Relaxed structures: Pm-3m NdHg(100) on P-3m1 CaCd2As2(0001)

6 cells of NdHg(100) on 5 of CaCd2As2(0001), with [001] along [1-100]; the film is strained by +0.2% and −3.6% in the plane and +3.0% along its normal. The learned potential PET-MAD placed the film on the substrate, for up to three pairs of terminations. DFT then relaxed up to 6 Å on each side of the interface, with the rest of the substrate held and the rest of the film rigid, and the same atoms of each slab alone.

The interface (40 As, 20 Ca, 40 Cd, 24 Hg and 24 Nd atoms), relaxed in r2SCAN+rVV10:
148
Lattice="0 7.617 0 -10.9942 -3.8085 0 0 0 56" pbc="T T F"
Cd -8.797 -2.537 6.74
Cd -6.598 1.271 6.74
Cd -2.201 1.271 6.74
Cd -4.399 5.08 6.74
Cd -0.002 5.08 6.74
As -6.601 -1.268 7.31
As -8.8 2.54 7.31
As -4.402 2.54 7.31
As -0.004 2.54 7.31
As -2.203 6.349 7.31
Ca -10.992 -3.804 9.114
Ca -8.793 0.005 9.114
Ca -4.396 0.005 9.114
Ca -6.595 3.813 9.114
Ca -2.197 3.813 9.114
As -8.796 -2.539 10.796
As -6.597 1.27 10.796
As -2.2 1.27 10.796
As -4.398 5.078 10.796
As -0.001 5.078 10.796
Cd -6.596 -1.27 11.707
Cd -8.795 2.539 11.707
Cd -4.398 2.539 11.707
Cd 0 2.539 11.707
Cd -2.199 6.348 11.707
Cd -8.795 -2.539 13.614
Cd -6.596 1.27 13.614
Cd -2.199 1.27 13.614
Cd -4.398 5.078 13.614
Cd 0 5.078 13.614
As -6.596 -1.27 14.551
As -8.795 2.539 14.551
As -4.398 2.539 14.551
As 0 2.539 14.551
As -2.199 6.348 14.551
Ca -8.795 0 16.238
Ca -4.398 0 16.238
Ca 0 0 16.238
Ca -6.596 3.809 16.238
Ca -2.199 3.809 16.238
As -8.795 -2.539 17.924
As -6.596 1.27 17.924
As -2.199 1.27 17.924
As -4.398 5.078 17.924
As 0 5.078 17.924
Cd -6.596 -1.27 18.862
Cd -8.795 2.539 18.862
Cd -4.398 2.539 18.862
Cd 0 2.539 18.862
Cd -2.199 6.348 18.862
Cd -8.795 -2.539 20.769
Cd -6.596 1.27 20.769
Cd -2.199 1.27 20.769
Cd -4.398 5.078 20.769
Cd 0 5.078 20.769
As -6.596 -1.27 21.706
As -8.795 2.539 21.706
As -4.398 2.539 21.706
As 0 2.539 21.706
As -2.199 6.348 21.706
Ca -8.795 0 23.393
Ca -4.398 0 23.393
Ca 0 0 23.393
Ca -6.596 3.809 23.393
Ca -2.199 3.809 23.393
As -8.795 -2.539 25.079
As -6.596 1.27 25.079
As -2.199 1.27 25.079
As -4.398 5.078 25.079
As 0 5.078 25.079
Cd -6.596 -1.27 26.017
Cd -8.795 2.539 26.017
Cd -4.398 2.539 26.017
Cd 0 2.539 26.017
Cd -2.199 6.348 26.017
Cd -8.795 -2.539 27.924
Cd -6.596 1.27 27.924
Cd -2.199 1.27 27.924
Cd -4.398 5.078 27.924
Cd 0 5.078 27.924
As -8.805 2.541 28.824
As 0.001 2.544 28.824
As -2.188 6.35 28.825
As -6.581 -1.284 28.898
As -4.412 2.524 28.897
Ca -4.275 -0.071 30.516
Ca -8.776 -0.017 30.506
Ca -6.719 3.737 30.517
Ca -2.217 3.791 30.51
Ca -10.992 -3.619 30.639
As -10.992 1.375 31.653
As -6.83 1.287 32.431
As -4.167 5.098 32.435
As -8.878 -2.58 32.671
Cd -6.491 -1.362 32.748
As -2.117 1.233 32.667
Cd -4.508 2.446 32.745
Cd -10.99 -0.655 33.298
Cd -9.289 2.29 33.504
Cd -1.698 6.099 33.496
Nd -4.348 -0.03 34.691
Nd -6.625 3.781 34.701
Nd -8.014 -0.216 35.102
Nd -0.006 0.724 35.121
Nd -2.977 3.596 35.092
Nd -10.98 0.653 36.132
Hg -8.755 2.575 36.796
Hg -2.242 6.369 36.804
Hg -5.594 -1.783 37.041
Hg -5.426 1.97 37.033
Hg -9.158 -1.989 37.412
Hg -1.89 1.8 37.389
Nd -3.607 4.042 38.837
Nd -7.45 0.268 38.86
Nd -7.206 3.911 39.14
Nd -0.021 7.333 39.079
Nd -3.826 0.078 39.15
Nd -0.042 3.574 39.29
Hg -9.189 -1.933 41.036
Hg -9.189 1.875 41.036
Hg -5.524 1.875 41.036
Hg -1.86 1.875 41.036
Hg -5.524 5.684 41.036
Hg -1.86 5.684 41.036
Nd -7.357 -0.029 42.994
Nd -3.692 -0.029 42.994
Nd -7.357 3.779 42.994
Nd -3.692 3.779 42.994
Nd -0.027 3.779 42.994
Nd -0.027 7.588 42.994
Hg -9.18 -1.931 45.069
Hg -9.18 1.877 45.069
Hg -5.516 1.877 45.069
Hg -1.851 1.877 45.069
Hg -5.516 5.686 45.069
Hg -1.851 5.686 45.069
Nd -7.351 -0.035 47.11
Nd -3.686 -0.035 47.11
Nd -7.351 3.773 47.11
Nd -3.686 3.773 47.11
Nd -0.021 3.773 47.11
Nd -0.021 7.582 47.11
Hg -9.182 -1.94 49.002
Hg -9.182 1.868 49.002
Hg -5.518 1.868 49.002
Hg -1.853 1.868 49.002
Hg -5.518 5.677 49.002
Hg -1.853 5.677 49.002

The strained slab of Pm-3m NdHg(100) alone (24 Hg and 24 Nd atoms), relaxed in r2SCAN+rVV10:
48
Lattice="0 7.617 0 -10.9942 -3.8085 0 0 0 28" pbc="T T F"
Nd -7.34 -0.023 7.374
Nd -3.675 -0.023 7.374
Nd -7.34 3.786 7.374
Nd -3.675 3.786 7.374
Nd -0.01 3.786 7.374
Nd -0.01 7.594 7.374
Hg -9.173 -1.925 9.123
Hg -9.173 1.883 9.123
Hg -5.508 1.883 9.123
Hg -1.843 1.883 9.123
Hg -5.508 5.692 9.123
Hg -1.843 5.692 9.123
Nd -7.342 -0.018 11.165
Nd -3.677 -0.018 11.165
Nd -7.342 3.79 11.165
Nd -3.677 3.79 11.165
Nd -0.012 3.79 11.165
Nd -0.012 7.599 11.165
Hg -9.175 -1.923 13.075
Hg -9.175 1.886 13.075
Hg -5.51 1.886 13.075
Hg -1.845 1.886 13.075
Hg -5.51 5.694 13.075
Hg -1.845 5.694 13.075
Nd -7.342 -0.018 15.033
Nd -3.678 -0.018 15.033
Nd -7.342 3.79 15.033
Nd -3.678 3.79 15.033
Nd -0.013 3.79 15.033
Nd -0.013 7.599 15.033
Hg -9.166 -1.92 17.108
Hg -9.166 1.888 17.108
Hg -5.501 1.888 17.108
Hg -1.836 1.888 17.108
Hg -5.501 5.697 17.108
Hg -1.836 5.697 17.108
Nd -7.336 -0.024 19.149
Nd -3.672 -0.024 19.149
Nd -7.336 3.784 19.149
Nd -3.672 3.784 19.149
Nd -0.007 3.784 19.149
Nd -0.007 7.593 19.149
Hg -9.168 -1.929 21.042
Hg -9.168 1.879 21.042
Hg -5.503 1.879 21.042
Hg -1.838 1.879 21.042
Hg -5.503 5.688 21.042
Hg -1.838 5.688 21.042

The interface (40 As, 20 Ca, 40 Cd, 24 Hg and 24 Nd atoms), relaxed in r2SCAN+rVV10:
148
Lattice="0 7.617 0 -10.9942 -3.8085 0 0 0 56" pbc="T T F"
Cd -8.797 -2.537 6.785
Cd -6.598 1.271 6.785
Cd -2.201 1.271 6.785
Cd -4.399 5.08 6.785
Cd -0.002 5.08 6.785
As -6.601 -1.268 7.355
As -8.8 2.54 7.355
As -4.402 2.54 7.355
As -0.004 2.54 7.355
As -2.203 6.349 7.355
Ca -10.992 -3.804 9.159
Ca -8.793 0.005 9.159
Ca -4.396 0.005 9.159
Ca -6.595 3.813 9.159
Ca -2.197 3.813 9.159
As -8.796 -2.539 10.841
As -6.597 1.27 10.841
As -2.2 1.27 10.841
As -4.398 5.078 10.841
As -0.001 5.078 10.841
Cd -6.596 -1.27 11.752
Cd -8.795 2.539 11.752
Cd -4.398 2.539 11.752
Cd 0 2.539 11.752
Cd -2.199 6.348 11.752
Cd -8.795 -2.539 13.659
Cd -6.596 1.27 13.659
Cd -2.199 1.27 13.659
Cd -4.398 5.078 13.659
Cd 0 5.078 13.659
As -6.596 -1.27 14.596
As -8.795 2.539 14.596
As -4.398 2.539 14.596
As 0 2.539 14.596
As -2.199 6.348 14.596
Ca -8.795 0 16.283
Ca -4.398 0 16.283
Ca 0 0 16.283
Ca -6.596 3.809 16.283
Ca -2.199 3.809 16.283
As -8.795 -2.539 17.97
As -6.596 1.27 17.97
As -2.199 1.27 17.97
As -4.398 5.078 17.97
As 0 5.078 17.97
Cd -6.596 -1.27 18.907
Cd -8.795 2.539 18.907
Cd -4.398 2.539 18.907
Cd 0 2.539 18.907
Cd -2.199 6.348 18.907
Cd -8.795 -2.539 20.814
Cd -6.596 1.27 20.814
Cd -2.199 1.27 20.814
Cd -4.398 5.078 20.814
Cd 0 5.078 20.814
As -6.596 -1.27 21.751
As -8.795 2.539 21.751
As -4.398 2.539 21.751
As 0 2.539 21.751
As -2.199 6.348 21.751
Ca -8.795 0 23.438
Ca -4.398 0 23.438
Ca 0 0 23.438
Ca -6.596 3.809 23.438
Ca -2.199 3.809 23.438
As -8.795 -2.539 25.125
As -6.596 1.27 25.125
As -2.199 1.27 25.125
As -4.398 5.078 25.125
As 0 5.078 25.125
Cd -6.596 -1.27 26.062
Cd -8.795 2.539 26.062
Cd -4.398 2.539 26.062
Cd 0 2.539 26.062
Cd -2.199 6.348 26.062
Cd -8.795 -2.539 27.969
Cd -6.596 1.27 27.969
Cd -2.199 1.27 27.969
Cd -4.398 5.078 27.969
Cd 0 5.078 27.969
As -10.988 -1.273 28.895
As -6.596 -1.268 28.899
As -8.799 2.531 28.896
As -4.393 2.532 28.896
As -2.205 6.343 28.896
Ca -8.788 0.023 30.611
Ca -4.409 0.024 30.611
Ca -6.596 3.769 30.564
Ca -2.177 3.797 30.59
Ca -0.027 7.604 30.586
As -8.769 -2.569 32.139
As -4.435 5.057 32.143
As -2.144 1.276 32.319
As -0.056 5.085 32.327
As -6.592 1.31 32.453
Cd -10.845 -1.263 33.278
Cd -6.608 -1.288 33.279
Cd -8.876 2.557 33.292
Cd -4.302 2.566 33.305
Cd -2.352 6.358 33.281
Hg -8.63 -2.761 35.035
Hg -4.611 4.86 35.034
Hg -8.612 0.336 35.148
Hg -1.115 4.483 35.147
Hg -4.624 0.366 35.169
Hg -1.167 0.725 35.156
Nd -6.624 2.59 36.241
Nd -10.131 2.65 36.884
Nd -3.125 2.692 36.939
Nd -6.616 -1.293 37.082
Nd -2.804 6.402 37.144
Nd -10.429 -1.219 37.159
Hg -8.39 0.8 38.89
Hg -4.882 0.802 38.893
Hg -8.376 4.348 38.965
Hg -4.868 4.379 38.994
Hg -1.131 0.662 39.091
Hg -1.117 4.485 39.091
Nd -10.293 -1.247 40.898
Nd -6.629 -1.247 40.898
Nd -10.293 2.562 40.898
Nd -6.629 2.562 40.898
Nd -2.964 2.562 40.898
Nd -2.964 6.37 40.898
Hg -8.461 0.658 42.856
Hg -4.796 0.657 42.856
Hg -1.131 0.657 42.856
Hg -8.461 4.466 42.856
Hg -4.796 4.466 42.856
Hg -1.131 4.466 42.856
Nd -10.293 -1.247 44.908
Nd -6.628 -1.247 44.908
Nd -10.293 2.561 44.908
Nd -6.628 2.561 44.908
Nd -2.963 2.561 44.908
Nd -2.963 6.37 44.908
Hg -8.455 0.653 47.051
Hg -4.79 0.653 47.051
Hg -1.126 0.653 47.051
Hg -8.455 4.462 47.051
Hg -4.79 4.462 47.051
Hg -1.126 4.462 47.051
Nd -10.29 -1.253 48.963
Nd -6.626 -1.254 48.963
Nd -10.29 2.555 48.963
Nd -6.626 2.555 48.963
Nd -2.961 2.555 48.963
Nd -2.961 6.364 48.963

The strained slab of Pm-3m NdHg(100) alone (24 Hg and 24 Nd atoms), relaxed in r2SCAN+rVV10:
48
Lattice="0 7.617 0 -10.9942 -3.8085 0 0 0 28" pbc="T T F"
Hg -8.461 0.658 7.191
Hg -4.796 0.657 7.191
Hg -1.131 0.657 7.191
Hg -8.461 4.466 7.191
Hg -4.796 4.466 7.191
Hg -1.131 4.466 7.191
Nd -10.294 -1.247 9.029
Nd -6.629 -1.247 9.029
Nd -10.294 2.562 9.029
Nd -6.629 2.562 9.029
Nd -2.964 2.562 9.029
Nd -2.964 6.37 9.029
Hg -8.462 0.661 10.999
Hg -4.797 0.661 10.999
Hg -1.132 0.661 10.999
Hg -8.462 4.47 10.999
Hg -4.797 4.47 10.999
Hg -1.132 4.47 10.999
Nd -10.296 -1.242 12.976
Nd -6.631 -1.242 12.976
Nd -10.296 2.567 12.976
Nd -6.631 2.567 12.976
Nd -2.966 2.567 12.976
Nd -2.966 6.375 12.976
Hg -8.463 0.662 14.934
Hg -4.798 0.662 14.934
Hg -1.134 0.662 14.934
Hg -8.463 4.471 14.934
Hg -4.798 4.471 14.934
Hg -1.134 4.471 14.934
Nd -10.295 -1.242 16.986
Nd -6.63 -1.242 16.986
Nd -10.295 2.566 16.986
Nd -6.63 2.566 16.986
Nd -2.965 2.566 16.986
Nd -2.965 6.375 16.986
Hg -8.457 0.658 19.128
Hg -4.793 0.658 19.128
Hg -1.128 0.658 19.128
Hg -8.457 4.466 19.128
Hg -4.793 4.466 19.128
Hg -1.128 4.466 19.128
Nd -10.293 -1.249 21.041
Nd -6.628 -1.248 21.041
Nd -10.293 2.56 21.041
Nd -6.628 2.56 21.041
Nd -2.963 2.56 21.041
Nd -2.963 6.369 21.041
